Relaxed surfaces of Ta6ReAu (Pm-3)

Miller indices refer to the conventional cell with roughly a = 5.2 Å. A slab's termination, or an adsorbate's site, needn't be the most stable one. Unless it was free, the lattice is the bulk crystal's, which may come from another functional.

A (111) slab with Au7 beyond the crystal's formula (Au10Re3Ta18), relaxed in r2SCAN+rVV10:
31
Lattice="7.3081 0 0 3.654 6.329 0 0 0 25.3176" pbc="T T F"
Au 4.81 0.818 7.542
Au 1.958 1.754 7.542
Au 4.194 3.756 7.542
Au 0 0 8.301
Ta 6.315 2.774 8.961
Ta 9.056 4.082 8.961
Ta 6.553 5.802 8.961
Re 3.654 2.11 9.695
Ta 8.215 1.617 10.442
Ta 4.601 4.735 10.442
Ta 9.108 6.306 10.442
Au 7.308 4.219 11.248
Ta 2.708 0.526 11.893
Ta 5.498 2.082 11.893
Ta 2.756 3.721 11.893
Re 0 0 12.659
Ta 8.206 2.608 13.424
Ta 5.464 4.247 13.424
Ta 8.254 5.803 13.424
Au 3.654 2.11 14.07
Ta 1.854 0.023 14.876
Ta 6.361 1.594 14.876
Ta 2.747 4.712 14.876
Re 7.308 4.219 15.622
Ta 4.409 0.527 16.357
Ta 1.906 2.247 16.357
Ta 4.647 3.555 16.357
Au 0 0 17.016
Au 6.768 2.573 17.775
Au 9.004 4.575 17.775
Au 6.152 5.511 17.775

A (111) slab with Au3Ta6 beyond the crystal's formula (Au6Re3Ta24), relaxed in r2SCAN+rVV10:
33
Lattice="7.3081 0 0 3.654 6.329 0 0 0 26.834" pbc="T T F"
Au 0 0 7.693
Ta 8.356 2.9 8.32
Ta 5.642 3.971 8.32
Ta 7.926 5.786 8.32
Au 3.654 2.11 8.94
Ta 6.468 1.69 9.722
Ta 9.918 4.756 9.722
Ta 5.538 6.212 9.722
Re 7.308 4.219 10.543
Ta 4.566 0.524 11.161
Ta 1.824 2.113 11.161
Ta 4.571 3.693 11.161
Au 0 0 11.914
Ta 6.368 2.648 12.664
Ta 9.139 4.191 12.664
Ta 6.417 5.819 12.664
Re 3.654 2.11 13.417
Ta 5.477 0.028 14.17
Ta 0.94 1.571 14.17
Ta 4.545 4.729 14.17
Au 7.308 4.219 14.92
Ta 2.737 0.527 15.673
Ta 5.484 2.107 15.673
Ta 2.742 3.696 15.673
Re 0 0 16.291
Ta 8.148 2.529 17.112
Ta 5.424 4.337 17.112
Ta 8.352 5.792 17.112
Au 3.654 2.11 17.894
Ta 1.666 0.248 18.514
Ta 6.26 1.319 18.514
Ta 3.036 4.762 18.514
Au 7.308 4.219 19.141

A (111) slab with Au5Ta2 beyond the crystal's formula (Au8Re3Ta20), relaxed in r2SCAN+rVV10:
31
Lattice="7.3081 0 0 3.654 6.329 0 0 0 25.3176" pbc="T T F"
Au 4.843 0.758 7.586
Au 4.216 3.797 7.591
Ta 2.117 1.876 7.708
Au 0.117 0.084 8.245
Ta 6.333 2.775 8.903
Ta 9.027 4.165 8.886
Ta 6.546 5.801 8.941
Re 3.663 2.084 9.744
Ta 8.226 1.624 10.445
Ta 4.591 4.751 10.437
Ta 9.166 6.284 10.457
Au 7.315 4.218 11.216
Ta 2.708 0.514 11.91
Ta 5.488 2.092 11.885
Ta 2.75 3.739 11.903
Re 0 0 12.659
Ta 8.212 2.59 13.415
Ta 5.474 4.237 13.432
Ta 8.254 5.815 13.407
Au 3.647 2.111 14.102
Ta 1.796 0.045 14.86
Ta 6.372 1.578 14.881
Ta 2.736 4.705 14.873
Re 7.299 4.245 15.574
Ta 4.416 0.528 16.377
Ta 1.935 2.164 16.432
Ta 4.629 3.554 16.415
Au 10.845 6.245 17.073
Ta 8.846 4.453 17.609
Au 6.746 2.532 17.727
Au 6.119 5.571 17.732

A (111) slab with Au4Ta12 beyond the crystal's formula (Au10Re6Ta48), relaxed in r2SCAN+rVV10:
64
Lattice="7.3081 0 0 0 12.6579 0 0 0 26.834" pbc="T T F"
Au 0.006 0.005 7.695
Ta 1.065 2.902 8.336
Ta 4.725 9.275 8.346
Ta 1.991 10.29 8.332
Ta 4.266 12.135 8.328
Ta 5.661 3.921 8.353
Ta 0.562 5.773 8.353
Au 3.65 2.129 8.935
Au 0.004 8.418 8.926
Ta 6.48 1.676 9.731
Ta 2.653 4.808 9.689
Ta 5.447 6.226 9.684
Ta 2.834 7.953 9.685
Ta 6.275 11.099 9.727
Ta 1.888 12.536 9.727
Re 0.002 4.233 10.532
Re 3.653 10.533 10.538
Ta 4.563 0.529 11.16
Ta 1.832 2.12 11.163
Ta 4.572 3.699 11.17
Ta 0.904 6.848 11.161
Ta 5.475 8.442 11.161
Ta 0.923 10.005 11.153
Au 3.651 6.331 11.946
Au 0.004 12.655 11.925
Ta 6.373 2.647 12.658
Ta 1.824 4.201 12.657
Ta 6.406 5.826 12.66
Ta 2.715 8.965 12.658
Ta 5.498 10.521 12.659
Ta 2.763 12.142 12.656
Re 3.654 2.11 13.417
Re 0 8.439 13.417
Ta 5.484 0.019 14.177
Ta 0.936 1.572 14.176
Ta 4.546 4.735 14.178
Ta 1.81 6.356 14.175
Ta 4.594 7.912 14.176
Ta 0.902 11.051 14.175
Au 7.304 4.223 14.909
Au 3.657 10.547 14.888
Ta 2.736 0.52 15.664
Ta 5.477 2.099 15.671
Ta 2.745 3.691 15.674
Ta 6.385 6.872 15.681
Ta 1.833 8.435 15.673
Ta 6.404 10.029 15.673
Re 3.656 6.344 16.296
Re 7.306 12.644 16.302
Ta 0.828 2.543 17.103
Ta 5.42 4.341 17.107
Ta 1.034 5.778 17.107
Ta 4.474 8.924 17.15
Ta 4.656 12.069 17.145
Ta 1.861 10.651 17.15
Au 3.658 2.091 17.899
Au 7.304 8.459 17.908
Ta 1.647 0.299 18.481
Ta 6.244 1.318 18.498
Ta 3.042 4.742 18.506
Ta 5.317 6.587 18.502
Ta 2.583 7.602 18.488
Ta 6.746 11.104 18.481
Au 7.302 4.215 19.139

A (111) slab with Au8Ta6 beyond the crystal's formula (Au14Re6Ta42), relaxed in r2SCAN+rVV10:
62
Lattice="7.3081 0 0 0 12.6579 0 0 0 25.3176" pbc="T T F"
Au 6.732 2.52 7.582
Au 1.741 4.563 7.555
Au 3.089 8.874 7.568
Ta 6.342 5.396 7.7
Ta 5.354 10.777 7.738
Ta 2.58 11.777 7.719
Au 3.763 6.28 8.241
Au 0.032 12.571 8.223
Ta 4.463 0.6 8.871
Ta 1.905 2.267 8.924
Ta 4.615 3.572 8.919
Ta 0.817 6.898 8.875
Ta 5.522 8.471 8.942
Ta 0.933 9.863 8.866
Re 3.656 10.571 9.744
Re 7.302 4.194 9.751
Ta 1.845 0.026 10.434
Ta 6.388 1.553 10.437
Ta 2.76 4.748 10.44
Ta 5.507 6.331 10.436
Ta 2.706 7.891 10.452
Ta 6.408 11.065 10.452
Au 3.66 2.105 11.215
Au 7.298 8.424 11.207
Ta 0.9 2.624 11.888
Ta 5.468 4.225 11.903
Ta 0.965 5.82 11.908
Ta 4.556 8.934 11.894
Ta 1.819 10.553 11.881
Ta 4.607 12.153 11.91
Re 0 0 12.659
Re 3.654 6.329 12.659
Ta 2.701 0.504 13.407
Ta 5.489 2.105 13.437
Ta 2.753 3.723 13.424
Ta 6.343 6.838 13.41
Ta 1.841 8.433 13.414
Ta 6.408 10.034 13.43
Au 0.01 4.234 14.11
Au 3.648 10.553 14.103
Ta 0.9 1.593 14.865
Ta 4.602 4.767 14.865
Ta 1.801 6.327 14.881
Ta 4.548 7.91 14.877
Ta 0.92 11.105 14.881
Ta 5.463 12.632 14.884
Re 3.652 2.087 15.574
Re 0.006 8.464 15.566
Ta 1.786 4.187 16.376
Ta 6.491 5.759 16.443
Ta 2.694 9.086 16.399
Ta 5.403 10.391 16.394
Ta 2.845 12.058 16.447
Ta 6.375 2.795 16.452
Au 7.276 0.087 17.094
Au 3.545 6.378 17.077
Ta 4.728 0.881 17.599
Ta 1.954 1.881 17.58
Ta 0.966 7.262 17.618
Au 4.219 3.783 17.749
Au 0.576 10.138 17.735
Au 5.567 8.095 17.762

A (111) slab with Au8Re beyond the crystal's formula (Au11Re4Ta18), relaxed in r2SCAN+rVV10:
33
Lattice="7.3081 0 0 3.654 6.329 0 0 0 26.834" pbc="T T F"
Au 0 0 7.68
Au 6.144 2.829 8.257
Au 9.094 3.906 8.257
Au 6.686 5.923 8.257
Re 3.654 2.11 9.281
Ta 8.119 1.646 9.7
Ta 4.674 4.804 9.7
Ta 9.131 6.208 9.7
Au 7.308 4.219 10.593
Ta 2.697 0.568 11.186
Ta 5.468 2.051 11.186
Ta 2.798 3.71 11.186
Re 0 0 11.902
Ta 8.223 2.616 12.679
Ta 5.463 4.229 12.679
Ta 8.239 5.813 12.679
Au 3.654 2.11 13.417
Ta 6.394 1.603 14.155
Ta 10.031 4.736 14.155
Ta 5.5 6.319 14.155
Re 7.308 4.219 14.932
Ta 4.51 0.51 15.648
Ta 1.84 2.168 15.648
Ta 4.612 3.651 15.648
Au 0 0 16.241
Ta 6.497 2.573 17.134
Ta 9.139 4.34 17.134
Ta 6.288 5.744 17.134
Re 3.654 2.11 17.553
Au 5.522 0.313 18.577
Au 1.165 1.39 18.577
Au 4.276 4.625 18.577
Au 7.308 4.219 19.155
